Relaxed crystal structures

Rb2SiP2 (Ibam), relaxed in HSE06:
{"group": "Ibam", "cell": {"a": 7.199, "b": 13.531, "c": 6.157}, "sites": [["Rb", "8j", 0.1644, 0.3535, 0], ["Si", "4a", 0, 0, 0.25], ["P", "8j", 0.1566, 0.0916, 0]]}

K2Mg3SiP4 (Ccce), no spin, relaxed in HSE06:
{"group": "Ccce", "origin": 1, "cell": {"a": 5.924, "b": 13.982, "c": 11.854}, "sites": [["K", "8h", 0.25, 0.25, 0.8844], ["Mg", "4b", 0, 0, 0.5], ["Mg", "8g", 0, 0, 0.2558], ["Si", "4a", 0, 0, 0], ["P", "16i", 0.2182, 0.0971, 0.1129]]}

Ag2SiP2 (I-42d), relaxed in HSE06:
{"group": "I-42d", "cell": {"a": 6.559, "c": 8.554}, "sites": [["Ag", "8d", 0.447, 0.25, 0.125], ["Si", "4a", 0, 0, 0], ["P", "8d", 0.8309, 0.25, 0.125]]}

LiSi2P3 (Cc), relaxed in HSE06:
{"group": "Cc", "cell": {"a": 6.475, "b": 11.476, "c": 6.36, "beta": 108.02}, "sites": [["Li", "4a", 0, 0.0768, 0], ["Si", "4a", 0.0073, 0.2562, 0.5168], ["Si", "4a", 0.4791, 0.0862, 0.5134], ["P", "4a", 0.1088, 0.4237, 0.3889], ["P", "4a", 0.1255, 0.1017, 0.3871], ["P", "4a", 0.1316, 0.2582, 0.8953]]}

BeCdSi2P4 (C2), no spin, relaxed in HSE06:
{"group": "C2", "cell": {"a": 11.749, "b": 5.385, "c": 10.664, "beta": 117.19}, "sites": [["Be", "4c", 0.1199, 0, 0.1806], ["Cd", "4c", 0.1298, 0.0082, 0.6936], ["Si", "4c", 0.1288, 0.503, 0.4347], ["Si", "4c", 0.1228, 0.4983, 0.9411], ["P", "2a", 0, 0.7574, 0], ["P", "2b", 0, 0.7068, 0.5], ["P", "4c", 0.0149, 0.268, 0.242], ["P", "4c", 0.2341, 0.788, 0.3746], ["P", "4c", 0.236, 0.2141, 0.1081]]}

K2Mg3SnP4 (C222), relaxed in HSE06:
{"group": "C222", "cell": {"a": 6.066, "b": 14.141, "c": 6.074}, "sites": [["K", "4k", 0.25, 0.25, 0.2683], ["Mg", "2a", 0, 0, 0], ["Mg", "2b", 0, 0.5, 0], ["Mg", "2c", 0.5, 0, 0.5], ["Sn", "2d", 0, 0, 0.5], ["P", "8l", 0.2442, 0.1021, 0.7445]]}
